Relaxed structures from a DFT study of interstitial H in amorphous In-Ga-Zn oxide (In:Ga:Zn = 1:1:2)

They can include metastable forms and reference structures, such as a clean host or a free molecule. Learned potentials proposed many of the starting structures, and made any amorphous part.

A periodic cell (Ga18In18O90Zn36), relaxed in r2SCAN:
162
Lattice="12.8336 0 0 0 12.8336 0 0 0 12.8336" pbc="T T T"
O 7.824 9.351 0.048
O 2.226 12.603 0.036
O 11.47 5.38 0.133
O 3.064 7.202 0.079
Zn 4.907 7.922 0.072
Zn 5.714 12.349 0.072
O 8.113 5.918 0.196
Zn 11.81 1.682 0.531
O 7.602 12.689 0.665
Zn 8.116 7.638 1.037
Ga 8.285 1.64 1.114
O 3.654 2.103 1.135
O 12.464 12.724 1.12
O 0.651 7.165 1.212
O 10.13 7.848 1.215
O 1.618 10.052 1.336
Zn 3.086 11.218 1.33
Ga 2.145 1.08 1.399
O 10.111 1.4 1.383
O 0.805 2.378 1.389
O 9.935 10.677 1.378
Zn 7.928 10.811 1.396
O 5.548 4.616 1.505
Ga 2.221 6.226 1.477
O 4.894 11.523 1.596
In 11.616 6.518 1.936
O 5.437 7.785 1.888
Zn 4.107 3.553 2.29
In 10.785 12.405 2.252
Zn 10.376 9.205 2.599
O 2.544 4.801 2.67
O 7.787 2.093 2.801
Zn 0.743 3.638 2.833
In 6.309 5.995 2.824
Zn 1.085 8.807 2.833
O 2.503 0.031 2.912
O 7.949 7.215 2.915
O 2.621 7.505 3.033
O 7.109 10.566 3.122
O 12.227 5.045 3.215
O 12.022 8.452 3.219
Ga 4.359 8.153 3.306
Ga 5.386 11.149 3.334
Zn 1.038 11.886 3.63
O 9.26 12.485 3.663
Zn 6.519 2.9 3.917
O 12.114 12.497 3.894
O 4.217 9.845 3.985
O 4.625 2.767 4.064
Zn 3.739 0.882 4.231
O 9.405 9.426 4.301
Ga 8.446 11 4.317
In 9.201 1.645 4.373
O 7.096 4.79 4.442
O 4.875 6.632 4.357
O 1.096 10.124 4.402
In 2.867 5.847 4.543
Ga 8.489 7.821 4.544
O 5.325 12.539 4.548
O 9.933 3.522 4.601
O 0.645 3.27 4.743
Zn 11.98 9.524 4.846
O 9.787 6.563 4.962
Ga 12.456 4.778 5.053
Ga 8.944 4.91 5.067
O 0.98 6.14 5.31
Zn 2.756 9.963 5.398
O 7.327 1.682 5.588
Ga 11.7 12.634 5.678
O 7.159 7.75 5.789
Ga 6.544 0.03 5.924
O 3.019 1.436 5.923
O 10.343 0.961 6.032
O 7.78 11.47 5.96
O 11.144 10.894 6.079
Zn 1.204 2.119 6.153
In 4.271 2.982 6.272
O 3.636 5 6.272
In 6.176 5.856 6.253
O 2.744 8.168 6.346
O 12.143 8.252 6.358
O 0.399 0.342 6.556
Zn 10.777 6.787 6.627
Ga 0.985 7.476 6.552
O 11.617 4.989 6.673
O 2.903 11.453 6.665
O 8.268 4.996 6.815
Zn 7.73 2.966 7.007
O 5.987 3.816 7.102
Zn 7.042 9.205 7.061
Zn 9.403 11.3 7.163
O 5.178 9.686 7.265
Zn 11.911 9.853 7.549
Ga 4.134 8.189 7.643
Ga 4.425 11.333 7.633
O 5.716 12.67 7.567
O 8.746 9.603 7.749
Ga 1.459 12.14 7.667
O 1.344 3.353 7.773
Zn 10.42 1.53 7.88
Zn 2.745 4.71 7.981
O 5.387 6.878 7.953
Zn 12.458 4.101 8.19
O 0.715 10.588 8.216
O 0.766 6.935 8.278
O 10.235 12.437 8.447
O 8.985 2.807 8.455
O 3.892 2.991 8.457
O 10.036 6.791 8.463
In 8.998 4.984 8.796
O 11.764 2.346 9.006
O 1.708 0.369 9.218
Zn 2.256 2.286 9.158
In 5.639 3.613 9.288
O 3.273 8.483 9.261
O 11.474 9.164 9.303
In 9.292 8.723 9.5
O 4.109 11.56 9.453
Ga 2.024 7.192 9.572
O 6.685 1.838 9.71
O 2.958 5.619 9.666
In 11.82 7.09 9.677
In 5.789 0.001 9.778
O 7.088 5.043 9.758
Zn 6.198 6.832 9.828
O 12.341 5.07 10.006
O 7.24 8.483 10.035
Zn 12.812 1.073 10.06
Zn 0.202 10.256 10.05
Ga 10.511 12.091 10.192
Zn 3.614 9.977 10.509
In 8.518 2.366 10.584
Zn 11.369 3.493 10.657
O 9.599 4.24 10.74
O 12.286 12.107 10.727
Zn 2.806 0.085 10.93
O 0.807 7.327 10.967
O 9.585 10.639 10.957
O 6.793 11.477 11.041
O 9.578 0.641 11.075
O 2.464 2.151 11.098
O 10.157 7.554 11.116
O 1.814 10.24 11.238
O 4.979 3.806 11.393
Ga 6.716 9.63 11.364
O 4.711 0.435 11.566
In 3.62 5.451 11.618
O 5.463 6.47 11.647
O 12.45 2.289 11.677
O 4.947 9.518 11.838
Zn 8.446 12.112 11.823
Zn 0.195 5.605 11.907
Zn 4.198 2.218 12.125
Zn 9.788 5.776 12.107
O 12.298 9.63 12.296
Zn 1.306 3.039 12.355
O 7.703 2.715 12.544
In 6.639 4.649 12.474
In 10.285 9.257 12.453
In 1.333 8.585 12.588
In 0.436 11.44 12.633
O 1.883 4.866 12.68

A periodic cell (Ga18HIn18O90Zn36, charge -1), relaxed in r2SCAN:
163
Lattice="12.8336 0 0 0 12.8336 0 0 0 12.8336" pbc="T T T"
Zn 5.685 12.315 0.046
O 2.181 12.65 0.043
O 8.119 5.939 0.15
O 3.049 7.216 0.065
Zn 4.889 7.927 0.06
O 7.843 9.357 0.053
O 11.467 5.354 0.163
Zn 11.773 1.586 0.389
O 7.543 12.704 0.663
Zn 8.134 7.634 1.029
O 10.05 1.198 1.071
Ga 8.271 1.655 1.066
O 3.523 2.144 1.116
O 0.65 7.106 1.227
O 10.153 7.84 1.219
O 12.491 12.71 1.157
Zn 3.042 11.285 1.337
Ga 2.012 1.127 1.431
O 0.635 2.388 1.427
O 1.601 10.069 1.359
O 9.945 10.675 1.374
Zn 7.944 10.837 1.381
O 5.63 4.568 1.476
Ga 2.254 6.205 1.476
O 4.861 11.53 1.587
O 5.436 7.779 1.869
In 11.613 6.484 1.974
In 10.773 12.421 2.249
Zn 4.144 3.539 2.27
O 2.775 4.891 2.646
Zn 10.413 9.206 2.588
O 8.001 2.291 2.755
In 6.302 5.982 2.803
O 2.458 0.058 2.91
O 7.955 7.197 2.894
Zn 1.101 8.801 2.861
Zn 12.5 3.04 3.025
O 2.622 7.546 3.034
O 7.105 10.572 3.095
O 12.04 8.428 3.234
H 11.073 2.104 3.325
O 11.922 4.964 3.336
Ga 4.363 8.169 3.285
Ga 5.379 11.138 3.309
Zn 1.054 11.833 3.617
O 9.22 12.518 3.623
Zn 6.632 2.862 3.931
O 12.086 12.274 3.904
O 4.724 2.724 4.02
O 4.219 9.849 3.977
Zn 3.746 0.9 4.2
In 9.405 1.719 4.305
O 9.416 9.455 4.267
Ga 8.448 11.024 4.285
O 4.896 6.682 4.351
O 1.124 10.096 4.436
O 7.04 4.846 4.48
In 2.945 5.826 4.501
Ga 8.445 7.882 4.51
O 5.271 12.491 4.548
O 0.499 3.217 4.788
Zn 11.989 9.545 4.841
O 9.752 6.624 4.979
Ga 12.557 4.856 5.093
Ga 8.777 5.092 5.27
O 1.075 6.156 5.302
Zn 2.795 9.969 5.407
O 7.31 1.564 5.473
O 9.336 3.419 5.476
O 7.056 7.905 5.68
Ga 11.731 12.586 5.683
O 3.046 1.501 5.887
Ga 6.527 12.812 5.893
O 10.369 0.9 6.025
O 7.747 11.386 5.95
O 11.154 10.863 6.119
Zn 1.234 2.141 6.176
In 4.414 2.95 6.24
O 3.777 4.996 6.239
In 6.076 5.941 6.258
O 12.179 8.255 6.343
O 2.768 8.197 6.387
O 0.436 0.332 6.52
Zn 10.771 6.834 6.64
Ga 1.022 7.498 6.558
O 11.676 5.074 6.688
O 2.915 11.475 6.662
Zn 7.894 2.89 6.817
O 8.093 5.505 6.96
Zn 7.072 9.342 6.951
O 6.14 3.738 7.086
Zn 9.424 11.315 7.158
O 5.185 9.711 7.3
Zn 11.945 9.833 7.565
Ga 4.423 11.351 7.646
O 5.728 12.664 7.564
Ga 4.137 8.235 7.698
Ga 1.474 12.151 7.666
Zn 10.426 1.574 7.837
O 1.395 3.411 7.763
O 8.746 9.64 7.778
Zn 2.856 4.72 7.947
O 5.326 6.875 8.004
Zn 12.505 4.155 8.189
O 0.737 10.603 8.233
O 0.777 6.973 8.286
O 8.984 2.876 8.43
O 3.944 2.998 8.423
O 10.265 12.464 8.426
O 10.083 6.811 8.493
In 8.938 5.037 8.796
O 11.79 2.376 8.95
O 1.722 0.41 9.196
Zn 2.291 2.342 9.162
In 5.716 3.571 9.244
O 3.264 8.506 9.31
O 11.492 9.182 9.322
In 9.297 8.718 9.498
O 4.1 11.573 9.462
O 2.953 5.618 9.65
Ga 2.027 7.193 9.591
O 6.718 1.801 9.719
In 11.838 7.101 9.7
Zn 6.186 6.832 9.838
In 5.789 12.829 9.787
O 7.079 5.026 9.866
Zn 12.819 1.087 10.011
O 12.388 5.086 10.025
O 7.257 8.462 10.068
Zn 0.216 10.264 10.063
Ga 10.514 12.09 10.169
Zn 3.612 10.005 10.544
In 8.546 2.392 10.551
Zn 11.386 3.512 10.607
O 9.627 4.269 10.716
O 12.29 12.125 10.725
Zn 2.777 0.137 10.946
O 9.569 0.647 11.007
O 0.81 7.336 10.986
O 9.587 10.659 10.964
O 2.439 2.192 11.098
O 10.172 7.565 11.127
O 6.8 11.482 11.054
O 1.811 10.247 11.27
O 4.974 3.787 11.364
Ga 6.736 9.632 11.373
O 4.687 0.446 11.564
O 12.469 2.294 11.616
In 3.619 5.426 11.599
O 5.437 6.476 11.646
O 4.964 9.54 11.85
Zn 8.453 12.16 11.834
Zn 0.199 5.615 11.947
Zn 4.171 2.231 12.138
Zn 9.807 5.779 12.106
O 12.296 9.624 12.313
Zn 1.279 3.053 12.413
In 6.653 4.66 12.412
O 7.703 2.728 12.495
In 10.277 9.264 12.457
In 1.325 8.579 12.626
In 0.427 11.435 12.639
O 1.895 4.866 12.676

A periodic cell (Ga18HIn18O90Zn36, charge -1), relaxed in HSE06:
163
Lattice="12.8336 0 0 0 12.8336 0 0 0 12.8336" pbc="T T T"
O 3.037 7.217 0.049
O 2.172 12.654 0.048
O 8.114 5.931 0.122
Zn 4.881 7.918 0.055
O 7.847 9.353 0.054
Zn 5.689 12.336 0.07
O 11.469 5.366 0.161
Zn 11.785 1.568 0.386
O 7.549 12.701 0.659
Zn 8.152 7.613 1.022
O 10.052 1.193 1.067
Ga 8.279 1.653 1.068
O 3.525 2.156 1.111
O 12.473 12.686 1.147
O 0.654 7.103 1.211
O 10.163 7.838 1.217
O 1.607 10.062 1.341
Zn 3.035 11.298 1.335
Ga 2.028 1.133 1.434
O 0.64 2.372 1.423
O 9.948 10.671 1.381
Zn 7.948 10.826 1.386
O 5.658 4.568 1.508
Ga 2.261 6.221 1.47
O 4.855 11.535 1.598
O 5.414 7.768 1.871
In 11.627 6.489 1.959
In 10.765 12.421 2.244
Zn 4.152 3.543 2.274
O 2.795 4.914 2.637
Zn 10.408 9.198 2.593
O 8.005 2.271 2.76
In 6.287 5.999 2.823
O 2.458 0.071 2.915
O 7.937 7.203 2.892
Zn 1.104 8.821 2.854
Zn 12.501 3.052 3.017
O 2.616 7.552 3.029
O 7.103 10.592 3.098
O 12.047 8.439 3.227
H 11.055 2.103 3.31
O 11.935 4.984 3.326
Ga 4.352 8.173 3.284
Ga 5.377 11.141 3.316
Zn 1.042 11.861 3.626
O 9.232 12.515 3.631
Zn 6.647 2.863 3.941
O 12.073 12.283 3.899
O 4.735 2.725 4.022
O 4.223 9.848 3.978
Zn 3.762 0.904 4.211
In 9.41 1.713 4.306
O 9.395 9.452 4.259
Ga 8.446 11.028 4.285
O 4.886 6.695 4.355
O 1.137 10.116 4.428
O 7.028 4.864 4.488
In 2.951 5.832 4.491
Ga 8.437 7.878 4.506
O 5.273 12.482 4.563
O 0.499 3.222 4.777
Zn 12.02 9.545 4.845
O 9.734 6.622 4.985
Ga 12.572 4.863 5.079
Ga 8.766 5.092 5.269
O 1.093 6.153 5.3
Zn 2.798 9.976 5.416
O 7.304 1.552 5.483
O 9.31 3.416 5.452
O 7.062 7.891 5.689
Ga 11.724 12.587 5.679
O 3.059 1.524 5.889
O 7.753 11.386 5.949
Ga 6.528 12.804 5.906
O 10.38 0.913 6.023
O 11.159 10.863 6.12
Zn 1.238 2.145 6.166
In 4.411 2.974 6.231
O 3.77 5 6.225
In 6.087 5.943 6.272
O 12.19 8.249 6.34
O 2.759 8.207 6.401
O 0.445 0.322 6.495
Zn 10.773 6.822 6.64
Ga 1.026 7.487 6.56
O 11.692 5.074 6.669
O 2.918 11.474 6.686
Zn 7.886 2.894 6.81
O 8.094 5.486 6.963
Zn 7.067 9.329 6.96
O 6.129 3.74 7.082
Zn 9.425 11.297 7.165
O 5.179 9.71 7.319
Zn 11.957 9.823 7.563
O 5.739 12.646 7.582
Ga 4.132 8.235 7.702
Ga 4.424 11.35 7.666
Ga 1.468 12.157 7.665
Zn 10.41 1.566 7.849
O 1.401 3.411 7.76
O 8.734 9.635 7.802
Zn 2.859 4.722 7.946
O 5.323 6.879 7.998
Zn 12.513 4.156 8.182
O 0.723 10.622 8.242
O 0.772 6.973 8.285
O 8.964 2.87 8.435
O 3.954 3.023 8.423
O 10.255 12.457 8.434
O 10.078 6.792 8.5
In 8.929 5.024 8.796
O 11.788 2.378 8.942
Zn 2.312 2.331 9.146
O 1.714 0.417 9.19
In 5.724 3.563 9.242
O 3.255 8.501 9.307
O 11.486 9.168 9.315
In 9.3 8.704 9.502
O 4.103 11.581 9.478
Ga 2.015 7.196 9.591
O 6.704 1.797 9.736
O 2.947 5.63 9.651
In 11.83 7.1 9.697
O 7.072 5.021 9.838
Zn 6.193 6.826 9.848
In 5.795 12.819 9.8
Zn 12.813 1.089 10.015
O 12.378 5.097 10.021
O 7.272 8.451 10.081
Zn 0.203 10.272 10.068
Ga 10.506 12.092 10.174
Zn 3.611 9.995 10.545
In 8.53 2.392 10.557
Zn 11.389 3.513 10.591
O 9.619 4.251 10.704
O 12.278 12.128 10.733
Zn 2.782 0.142 10.948
O 9.549 0.651 10.992
O 0.799 7.348 10.979
O 9.598 10.659 10.978
O 6.808 11.473 11.04
O 2.445 2.184 11.091
O 10.177 7.575 11.126
O 1.806 10.245 11.275
O 4.981 3.794 11.372
Ga 6.747 9.629 11.374
O 4.697 0.443 11.57
O 12.466 2.3 11.616
In 3.618 5.422 11.585
O 5.429 6.456 11.652
O 4.976 9.523 11.837
Zn 8.451 12.155 11.829
Zn 0.204 5.628 11.945
Zn 4.172 2.231 12.128
Zn 9.809 5.767 12.094
O 12.295 9.629 12.317
Zn 1.283 3.048 12.407
In 6.641 4.651 12.444
O 7.703 2.729 12.502
In 10.284 9.265 12.46
In 1.317 8.58 12.618
In 0.43 11.428 12.642
O 1.901 4.865 12.657

A periodic cell (Ga18HIn18O90Zn36, charge +1), relaxed in r2SCAN:
163
Lattice="12.8336 0 0 0 12.8336 0 0 0 12.8336" pbc="T T T"
O 7.826 9.347 0.033
Zn 5.698 12.313 0.046
O 11.456 5.367 0.15
O 3.049 7.203 0.095
Zn 4.891 7.922 0.077
O 2.199 12.609 0.055
O 8.101 5.904 0.215
Zn 11.755 1.71 0.605
O 7.6 12.668 0.634
Zn 8.111 7.635 1.032
Ga 8.237 1.613 1.064
O 3.621 2.123 1.136
O 12.398 12.731 1.094
O 0.636 7.169 1.229
O 10.124 7.845 1.212
Zn 3.079 11.216 1.324
Ga 2.131 1.085 1.418
O 0.775 2.369 1.436
O 1.59 10.069 1.363
O 9.913 10.672 1.409
Zn 7.908 10.795 1.386
O 10.051 1.423 1.521
O 5.537 4.611 1.531
Ga 2.203 6.221 1.491
O 4.891 11.505 1.586
In 11.602 6.51 1.95
O 5.444 7.799 1.887
Zn 4.063 3.57 2.293
In 10.785 12.377 2.283
Zn 10.351 9.183 2.61
O 7.604 2.051 2.715
O 2.507 4.805 2.704
In 6.314 6.01 2.819
Zn 1.07 8.792 2.845
O 2.509 0.025 2.915
Zn 0.712 3.628 2.876
O 7.956 7.226 2.918
O 2.62 7.508 3.043
O 7.115 10.604 3.128
O 12.003 8.444 3.23
O 12.2 5.044 3.25
Ga 4.36 8.162 3.301
Ga 5.377 11.157 3.331
Zn 1.073 11.834 3.609
O 9.341 12.459 3.79
Zn 6.439 2.956 3.88
O 12.163 12.509 3.892
O 4.213 9.85 3.987
O 4.567 2.78 4.077
Zn 3.725 0.879 4.245
In 9.046 1.633 4.172
O 9.407 9.405 4.334
Ga 8.438 10.97 4.349
O 7.114 4.772 4.424
O 4.887 6.638 4.355
O 1.078 10.103 4.429
O 5.316 12.541 4.55
In 2.885 5.871 4.56
Ga 8.499 7.786 4.56
O 9.88 3.403 4.67
O 0.543 3.219 4.781
Zn 11.957 9.512 4.854
O 9.8 6.514 4.955
Ga 12.483 4.808 5.084
Ga 8.947 4.873 5.078
O 0.995 6.137 5.344
Zn 2.757 9.957 5.407
O 7.351 1.655 5.567
H 10.945 2.099 5.694
Ga 11.803 12.608 5.675
O 7.172 7.695 5.803
Ga 6.532 0.022 5.927
O 3.017 1.425 5.945
O 10.603 1.231 6.002
O 7.791 11.486 5.982
O 11.122 10.942 6.093
Zn 1.226 2.131 6.191
In 4.261 2.975 6.29
O 3.664 5.011 6.282
In 6.156 5.83 6.259
O 2.739 8.158 6.352
O 12.126 8.256 6.367
O 0.428 0.345 6.609
Zn 10.765 6.774 6.639
Ga 0.977 7.491 6.571
O 11.597 4.964 6.686
O 2.904 11.438 6.678
O 8.27 4.967 6.816
Zn 7.737 2.944 6.985
O 5.993 3.788 7.099
Zn 7.013 9.106 7.112
Zn 9.368 11.227 7.196
O 5.174 9.664 7.263
Zn 11.914 9.856 7.555
Ga 4.435 11.314 7.632
O 5.707 12.67 7.566
Ga 4.12 8.179 7.657
O 8.736 9.534 7.737
Ga 1.49 12.13 7.712
O 1.351 3.378 7.785
Zn 10.417 1.516 8.04
Zn 2.764 4.726 7.992
O 5.391 6.882 7.959
Zn 12.474 4.13 8.225
O 0.708 10.586 8.233
O 0.747 6.944 8.293
O 8.982 2.79 8.448
O 10.203 12.441 8.409
O 3.885 2.997 8.472
O 10.033 6.779 8.471
In 8.992 4.979 8.798
O 11.803 2.359 9.054
O 1.719 0.375 9.249
Zn 2.246 2.305 9.182
In 5.637 3.607 9.296
O 3.258 8.482 9.27
O 11.456 9.168 9.304
O 4.108 11.544 9.447
In 9.28 8.7 9.513
Ga 2.007 7.195 9.589
O 6.678 1.831 9.704
O 2.943 5.625 9.681
In 11.811 7.095 9.694
In 5.763 0.005 9.776
O 7.083 5.036 9.758
Zn 6.183 6.82 9.839
O 12.338 5.078 10.03
O 7.222 8.478 10.027
Zn 0.002 1.09 10.134
Zn 0.194 10.241 10.067
Ga 10.509 12.087 10.173
Zn 3.601 9.979 10.514
In 8.501 2.373 10.581
Zn 11.369 3.51 10.701
O 9.591 4.238 10.737
O 12.275 12.109 10.713
O 9.58 10.639 10.935
Zn 2.788 0.092 10.955
O 9.567 0.638 11.048
O 0.793 7.336 10.986
O 6.766 11.472 11.038
O 2.417 2.167 11.123
O 10.146 7.547 11.128
O 1.806 10.245 11.258
O 4.964 3.803 11.401
Ga 6.698 9.622 11.358
O 4.687 0.439 11.567
In 3.602 5.448 11.631
O 12.407 2.293 11.745
O 5.45 6.464 11.658
O 4.933 9.518 11.846
Zn 8.432 12.097 11.786
Zn 0.186 5.619 11.933
Zn 4.17 2.221 12.13
Zn 9.774 5.769 12.119
O 12.283 9.638 12.293
Zn 1.272 3.045 12.404
O 7.693 2.719 12.525
In 6.614 4.651 12.489
In 10.273 9.259 12.455
In 1.323 8.594 12.609
In 0.416 11.448 12.636
O 1.869 4.87 12.71

A periodic cell (Ga18HIn18O90Zn36, charge +1), relaxed in HSE06:
163
Lattice="12.8336 0 0 0 12.8336 0 0 0 12.8336" pbc="T T T"
O 7.841 9.348 0.036
O 2.191 12.615 0.05
O 3.03 7.202 0.069
Zn 4.868 7.916 0.06
Zn 5.702 12.325 0.08
O 11.451 5.363 0.165
O 8.095 5.884 0.215
Zn 11.782 1.676 0.569
O 7.604 12.65 0.627
Ga 8.262 1.585 1.048
Zn 8.155 7.621 1.006
O 3.6 2.146 1.118
O 12.412 12.71 1.125
O 0.617 7.159 1.179
O 10.149 7.852 1.205
O 1.599 10.061 1.338
Zn 3.064 11.244 1.336
Ga 2.125 1.09 1.409
O 10.064 1.386 1.435
O 0.778 2.373 1.416
O 9.93 10.687 1.426
Zn 7.928 10.785 1.396
Ga 2.189 6.256 1.475
O 4.882 11.513 1.608
O 5.697 4.493 1.737
In 11.612 6.515 1.943
O 5.373 7.793 1.885
Zn 3.964 3.585 2.293
In 10.768 12.408 2.296
Zn 10.367 9.19 2.605
O 7.602 1.999 2.695
O 2.499 4.851 2.685
Zn 1.063 8.847 2.843
O 2.51 0.052 2.913
Zn 0.661 3.627 2.853
In 6.298 6.135 2.873
O 7.945 7.316 2.905
O 2.579 7.528 3.027
O 7.115 10.596 3.128
O 12.017 8.455 3.228
O 12.181 5.057 3.256
Ga 4.301 8.192 3.298
Ga 5.383 11.154 3.342
Zn 6.398 3.242 3.398
Zn 1.055 11.903 3.637
O 9.309 12.463 3.801
O 12.128 12.522 3.901
O 4.629 2.799 4.02
O 4.195 9.869 3.987
Zn 3.797 0.904 4.214
In 8.885 1.589 4.269
O 9.427 9.405 4.334
Ga 8.438 10.953 4.346
O 7.124 4.849 4.411
O 4.848 6.699 4.36
O 1.082 10.15 4.427
In 2.884 5.888 4.551
Ga 8.524 7.789 4.56
O 5.333 12.513 4.581
O 9.796 3.338 4.685
O 0.584 3.246 4.759
Zn 11.976 9.524 4.861
O 9.793 6.497 4.952
Ga 12.524 4.823 5.08
Ga 8.944 4.856 5.076
O 1.01 6.163 5.333
Zn 2.747 9.978 5.426
H 10.848 2.1 5.667
Ga 11.788 12.63 5.684
O 7.411 1.504 5.76
O 7.191 7.71 5.799
O 3.078 1.475 5.903
O 10.593 1.228 6.033
O 7.752 11.359 5.993
Ga 6.518 12.765 5.994
O 11.127 10.956 6.107
Zn 1.275 2.142 6.164
In 4.337 3.008 6.212
O 3.65 4.994 6.24
In 6.234 5.843 6.306
O 2.73 8.178 6.374
O 12.13 8.255 6.363
O 0.461 0.343 6.553
Zn 10.77 6.751 6.641
Ga 0.98 7.497 6.577
O 11.624 4.96 6.668
O 2.901 11.439 6.719
O 8.291 4.966 6.822
Zn 7.728 2.929 7.013
Zn 7.029 9.188 7.046
O 6.01 3.817 7.097
Zn 9.376 11.212 7.206
O 5.166 9.655 7.301
Zn 11.911 9.84 7.561
O 5.711 12.588 7.633
Ga 4.127 8.16 7.664
Ga 4.402 11.282 7.701
Ga 1.466 12.137 7.706
O 1.365 3.367 7.778
O 8.737 9.532 7.778
Zn 10.396 1.52 8.046
Zn 2.794 4.699 7.967
O 5.38 6.854 7.965
Zn 12.493 4.12 8.221
O 0.677 10.61 8.244
O 0.737 6.947 8.29
O 3.92 3.008 8.441
O 10.191 12.441 8.423
O 8.971 2.801 8.485
O 10.035 6.753 8.481
In 8.988 4.967 8.811
O 11.798 2.361 9.043
Zn 2.295 2.282 9.145
O 1.704 0.382 9.232
In 5.643 3.596 9.302
O 3.256 8.458 9.273
O 11.45 9.146 9.308
In 9.281 8.674 9.521
O 4.076 11.554 9.504
Ga 1.995 7.181 9.582
O 6.662 1.824 9.728
O 7.076 5.027 9.728
O 2.939 5.618 9.666
In 11.806 7.088 9.696
In 5.772 12.82 9.801
Zn 6.197 6.802 9.865
O 12.332 5.085 10.031
Zn 0 1.09 10.12
O 7.246 8.441 10.069
Zn 0.174 10.252 10.076
Ga 10.501 12.093 10.181
Zn 3.592 9.948 10.528
In 8.483 2.374 10.593
Zn 11.371 3.507 10.68
O 9.584 4.223 10.745
O 12.262 12.117 10.729
Zn 2.801 0.073 10.938
O 9.595 10.637 10.949
O 9.54 0.641 11.035
O 0.787 7.34 10.976
O 6.781 11.45 11.016
O 2.442 2.15 11.097
O 10.152 7.548 11.135
O 1.795 10.243 11.262
O 4.98 3.809 11.44
Ga 6.715 9.614 11.363
O 4.707 0.426 11.583
In 3.592 5.441 11.602
O 12.424 2.296 11.723
O 5.446 6.421 11.701
O 4.952 9.501 11.835
Zn 8.432 12.082 11.78
Zn 0.182 5.634 11.946
Zn 4.173 2.206 12.113
Zn 9.776 5.747 12.118
O 12.281 9.652 12.295
Zn 1.292 3.036 12.372
O 7.685 2.713 12.539
In 10.285 9.263 12.451
In 6.606 4.622 12.565
In 1.307 8.601 12.593
In 0.413 11.45 12.647
O 1.879 4.864 12.683
